Relaxed structures: In0.0625Ga0.9375As0.1875P0.8125/In0.4375Ga0.5625As0.1875P0.8125 on AlAs0.5P0.5(001)

Each layer is strained to the substrate's lattice, and an alloy is one quasirandom cell.

A superlattice of the two layers (As9Ga35In13P39), relaxed in r2SCAN:
96
Lattice="7.8687 0 0 0 7.8687 0 0 0 33.6554" pbc="T T T"
Ga 7.788 3.946 0.629
In 7.819 7.854 0.645
Ga 4.009 3.94 0.676
Ga 3.999 7.852 0.661
As 1.954 3.93 2.015
As 2.059 0.002 2.108
P 5.909 3.951 2.077
P 5.816 7.854 2.133
Ga 5.886 1.97 3.413
Ga 5.885 5.899 3.442
Ga 1.976 1.988 3.485
Ga 1.976 5.879 3.481
P 3.951 1.972 4.788
P 7.847 1.958 4.769
P 3.944 5.897 4.797
P 7.854 5.91 4.777
Ga 3.939 0.002 6.134
Ga 7.862 0.001 6.13
Ga 3.983 3.933 6.089
Ga 7.821 3.933 6.088
As 1.98 3.933 7.448
P 5.89 3.935 7.446
P 1.964 0.002 7.477
P 5.903 0 7.472
Ga 1.98 1.941 8.837
Ga 5.89 1.983 8.783
Ga 1.981 5.928 8.838
Ga 5.89 5.886 8.785
P 7.852 2.057 10.1
P 7.851 5.813 10.104
P 3.955 1.959 10.164
P 3.956 5.912 10.168
Ga 3.988 0.004 11.516
In 7.82 0.003 11.529
Ga 3.971 3.933 11.492
Ga 7.831 3.932 11.524
As 1.99 3.934 12.921
P 5.879 3.93 12.887
As 2.066 0.002 12.982
P 5.801 0.008 12.988
Ga 5.862 1.99 14.279
Ga 5.865 5.882 14.25
Ga 2.005 1.974 14.374
Ga 2.005 5.896 14.371
P 7.842 1.989 15.582
P 7.828 5.888 15.559
P 3.963 1.919 15.71
P 3.982 5.948 15.685
Ga 4.013 7.856 17.074
In 7.793 7.864 17.101
In 3.961 3.945 17.209
In 7.831 3.951 17.158
As 2.076 7.79 18.519
P 5.789 0.011 18.63
P 1.949 4.022 18.686
P 5.909 3.917 18.78
Ga 1.998 5.912 20.044
Ga 5.87 5.936 20
Ga 5.861 1.926 20.059
In 1.994 1.959 20.098
P 7.852 6.003 21.296
P 3.954 5.904 21.401
P 7.749 1.859 21.454
P 4.043 1.972 21.56
Ga 4.004 3.992 22.813
In 7.816 3.984 22.814
Ga 3.992 7.819 22.802
Ga 7.799 7.809 22.79
As 1.96 7.782 24.151
P 5.899 7.76 24.181
As 2.08 4.018 24.282
P 5.797 4.04 24.3
In 5.865 1.931 25.671
Ga 2 5.949 25.738
Ga 5.871 5.937 25.663
In 2.004 1.917 25.77
P 7.84 5.908 26.975
P 3.971 6.024 27.088
P 7.839 1.982 27.201
P 3.968 1.844 27.316
In 3.958 3.997 28.601
In 7.801 7.81 28.629
In 7.833 4.014 28.651
Ga 4.008 7.802 28.659
P 1.986 4.057 30.127
As 2.055 7.742 30.093
P 5.867 3.952 30.217
P 5.815 7.838 30.185
In 1.999 2.004 31.548
Ga 5.858 1.969 31.509
Ga 5.867 5.889 31.548
Ga 2.004 5.852 31.603
P 7.849 5.814 32.843
P 7.748 2.053 32.893
P 4.046 1.967 33.018
P 3.96 5.888 32.967
